Relaxed surfaces of HgAs2O6 (P-31m)

Miller indices refer to the conventional cell with roughly a = 4.8 Å, c = 5.0 Å. A slab's termination, or an adsorbate's site, needn't be the most stable one. Unless it was free, the lattice is the bulk crystal's, which may come from another functional.

A (11-20) slab (10 As, 5 Hg and 30 O atoms), relaxed in r2SCAN+rVV10:
45
Lattice="5.0081 0 0 0 8.4195 0 0 0 25.7046" pbc="T T F"
O 2.206 1.981 6.643
O 2.206 6.438 6.643
Hg 2.343 0 6.867
O 1.361 4.21 7.506
As 2.386 2.863 8.097
As 2.386 5.556 8.097
O 3.573 4.21 8.355
O 3.474 1.654 8.901
O 3.474 6.765 8.901
O 1.389 2.605 9.535
O 1.389 5.815 9.535
O 1.512 0 9.798
As 2.511 1.371 10.418
As 2.511 7.048 10.418
Hg 4.953 4.21 10.464
O 3.558 0 11.02
O 3.512 2.626 11.329
O 3.512 5.794 11.329
O 1.489 1.589 11.936
O 1.489 6.831 11.936
O 1.475 4.21 12.275
Hg 0 0 12.852
As 2.504 2.804 12.852
As 2.504 5.615 12.852
O 3.533 4.21 13.429
O 3.519 1.589 13.769
O 3.519 6.831 13.769
O 1.496 2.626 14.376
O 1.496 5.794 14.376
O 1.45 0 14.685
Hg 0.055 4.21 15.241
As 2.497 1.371 15.286
As 2.497 7.048 15.286
O 3.496 0 15.907
O 3.619 2.605 16.17
O 3.619 5.815 16.17
O 1.534 1.654 16.804
O 1.534 6.765 16.804
O 1.435 4.21 17.35
As 2.622 2.863 17.608
As 2.622 5.556 17.608
O 3.647 4.21 18.198
Hg 2.665 0 18.838
O 2.802 1.981 19.062
O 2.802 6.438 19.062

A (10-12) slab (10 As, 5 Hg and 30 O atoms), relaxed in r2SCAN+rVV10:
45
Lattice="4.861 0 0 0 9.7964 0 0 0 24.5069" pbc="T T F"
O 2.923 3.667 6.821
O 1.759 0.969 7.053
As 1.997 2.549 7.707
O 3.837 9.223 7.801
Hg 3.488 5.267 7.978
O 0.626 3.318 8.241
O 1.396 8.306 8.247
As 2.342 9.792 8.588
O 2.893 1.81 9.014
O 4.223 6.814 9.117
As 4.784 8.662 9.228
O 0.844 0.388 9.594
O 1.528 5.543 10.021
O 3.258 9.235 10.104
Hg 4.849 2.434 10.244
O 3.946 4.663 10.539
As 0.026 6.24 10.771
O 0.534 7.956 10.826
O 1.835 3.311 11.401
As 2.43 5.047 11.513
O 3.37 6.608 11.76
O 3.922 1.889 12.21
O 0.939 5.791 12.297
Hg 2.43 8.739 12.253
O 1.491 1.073 12.747
As 2.431 2.634 12.994
O 3.026 4.369 13.106
As 4.835 1.441 13.735
O 4.327 9.521 13.681
O 0.915 3.018 13.967
Hg 0.012 5.247 14.263
O 1.603 8.242 14.403
O 3.333 2.138 14.486
O 4.017 7.292 14.913
As 0.077 8.815 15.279
O 0.638 0.867 15.39
O 1.968 5.87 15.493
As 2.519 7.685 15.919
O 4.235 4.362 16.265
O 3.465 9.171 16.26
Hg 1.373 2.413 16.529
O 1.024 8.254 16.706
As 2.864 5.131 16.8
O 3.102 6.711 17.454
O 1.938 4.013 17.686

A (10-10) slab (12 As, 6 Hg and 36 O atoms), relaxed in r2SCAN+rVV10:
54
Lattice="6.9793 0 0 0.208 6.9762 0 0 0 26.7692" pbc="T T F"
Hg 1.897 5.225 6.881
O 3.101 6.848 6.941
O 0.694 3.604 6.952
As 0.185 3.496 8.607
As 3.61 6.962 8.594
O 0.413 1.72 8.72
O 3.169 1.762 8.708
O 4.001 5.188 8.668
O 6.777 5.269 8.673
O 4.902 0.088 9.576
O 5.665 3.4 9.592
O 1.556 3.58 9.729
O 2.242 6.875 9.718
As 5.385 5.232 9.811
As 1.797 1.74 9.88
Hg 5.298 1.729 11.245
O 4.239 4.962 11.248
O 6.515 5.525 11.245
O 0.66 1.472 11.302
O 2.954 1.989 11.301
Hg 1.886 5.245 11.384
As 5.376 5.235 12.647
As 1.811 1.74 12.7
O 5.707 3.438 12.84
O 4.86 0.056 12.876
O 1.493 3.534 12.883
O 2.313 6.922 12.923
O 6.775 5.286 13.846
O 0.408 1.698 13.886
O 3.173 1.794 13.929
O 4.02 5.176 13.893
As 7.069 3.492 14.07
As 3.712 6.973 14.122
Hg 0.222 6.964 15.386
O 4.641 0.27 15.521
O 5.926 3.244 15.468
Hg 3.582 3.503 15.524
O 1.241 3.76 15.467
O 2.573 6.683 15.525
As 0.104 3.493 16.889
As 3.495 0 16.958
O 0.344 1.652 17.04
O 6.846 5.333 17.051
O 3.215 1.832 17.178
O 3.978 5.144 17.194
O 1.488 3.512 18.049
O 4.88 0.044 18.102
O 5.711 3.47 18.061
O 2.311 6.939 18.096
As 1.715 1.736 18.162
As 5.478 5.246 18.175
O 1.206 1.628 19.817
O 5.987 5.361 19.828
Hg 0.004 0.007 19.888

A (20-21) slab (12 As, 6 Hg and 36 O atoms), relaxed in r2SCAN+rVV10:
54
Lattice="4.861 0 0 2.4305 10.8649 0 0 0 25.6369" pbc="T T F"
O 0.487 0.381 6.534
O 2.766 7.211 6.914
Hg 2.822 9.206 6.906
O 3.346 2.232 7.571
As 4.515 1.119 7.829
O 3.944 5.309 8.108
As 2.507 6.358 8.401
O 6.479 10.53 8.687
O 5.839 7.198 8.83
O 1.545 4.899 8.891
O 0.616 1.56 9.237
As 4.909 5.812 9.536
Hg 2.536 2.962 9.783
O 3.419 6.921 9.804
O 3.914 9.975 10.019
As 4.866 0.071 10.31
O 4.294 4.333 10.473
O 3.373 1.012 10.824
O 6.376 9.573 11.048
O 5.501 6.194 11.232
As 4.846 10.44 11.521
O 0.937 0.654 11.75
Hg 2.441 7.577 11.871
O 1.517 3.713 11.952
As 4.875 4.738 12.169
O 4.269 8.964 12.429
O 3.359 5.616 12.724
O 3.932 3.341 12.913
O 5.453 10.858 13.208
As 2.417 4.219 13.468
O 5.775 5.244 13.684
Hg 4.85 1.38 13.766
O 6.354 8.304 13.887
As 4.876 9.382 14.116
O 1.791 2.763 14.404
O 3.346 10.249 14.589
O 3.918 7.945 14.813
O 2.997 4.624 15.163
As 2.425 8.887 15.327
O 5.808 9.847 15.617
O 3.872 2.036 15.832
Hg 4.756 5.995 15.854
As 2.383 3.145 16.101
O 1.814 7.398 16.399
O 5.747 4.058 16.746
O 1.453 1.759 16.807
O 3.243 9.292 16.95
As 4.784 2.599 17.235
O 3.348 3.648 17.529
As 2.777 7.838 17.808
O 3.945 6.725 18.066
O 4.525 1.746 18.723
Hg 6.9 10.616 18.731
O 1.943 8.576 19.102

A (10-12) slab (16 As, 8 Hg and 48 O atoms), relaxed in r2SCAN+rVV10 with the first 26 atoms held:
72
Lattice="4.861 0 0 0 9.7964 0 0 0 30.9632" pbc="T T F"
O 0.921 5.735 12.317
O 1.509 1.071 12.711
As 2.43 2.634 12.971
O 3.018 4.363 13.133
O 4.273 9.496 13.526
As 0 1.428 13.688
O 0.921 2.992 13.949
O 1.509 8.124 14.342
Hg 0 5.12 14.406
O 3.352 2.117 14.469
O 3.94 7.249 14.863
As 0 8.813 15.123
O 0.588 0.745 15.285
O 1.843 5.878 15.678
As 2.43 7.607 15.84
O 3.352 9.17 16.101
O 3.94 4.506 16.494
Hg 2.43 1.502 16.558
O 0.921 8.295 16.621
O 1.509 3.631 17.015
As 2.43 5.195 17.275
O 3.018 6.924 17.437
O 4.273 2.259 17.83
As 0 3.989 17.992
O 0.921 5.552 18.253
O 1.509 0.888 18.646
O 2.946 3.661 6.816
O 1.777 0.957 7.038
As 2.018 2.538 7.693
O 3.853 9.202 7.783
Hg 3.499 5.26 7.984
O 0.645 3.308 8.224
O 1.412 8.285 8.24
As 2.359 9.775 8.57
O 2.909 1.797 8.999
O 4.227 6.804 9.129
As 4.798 8.642 9.217
O 0.86 0.371 9.58
O 1.529 5.541 10.029
O 3.276 9.232 10.082
Hg 0.004 2.432 10.218
O 3.941 4.655 10.547
As 0.028 6.221 10.795
O 0.537 7.943 10.833
O 1.852 3.309 11.387
As 2.425 5.048 11.526
O 3.367 6.599 11.771
O 3.933 1.924 12.194
Hg 2.414 8.721 12.198
O 3.358 4.699 18.769
Hg 0.017 7.698 18.765
O 3.925 0.024 19.193
As 0.005 1.575 19.438
O 0.579 3.314 19.576
O 1.894 8.477 20.13
As 2.402 0.402 20.168
O 3.35 1.967 20.416
Hg 2.426 4.19 20.745
O 0.902 1.082 20.934
O 4.015 7.188 20.881
O 1.57 6.251 21.383
As 2.493 7.778 21.746
O 3.064 9.615 21.834
O 4.382 4.826 21.964
As 0.071 6.644 22.394
O 1.785 3.315 22.739
O 1.018 8.134 22.723
Hg 3.792 1.362 22.98
O 3.439 7.218 23.181
As 0.412 4.085 23.27
O 0.654 5.665 23.925
O 4.345 2.962 24.147
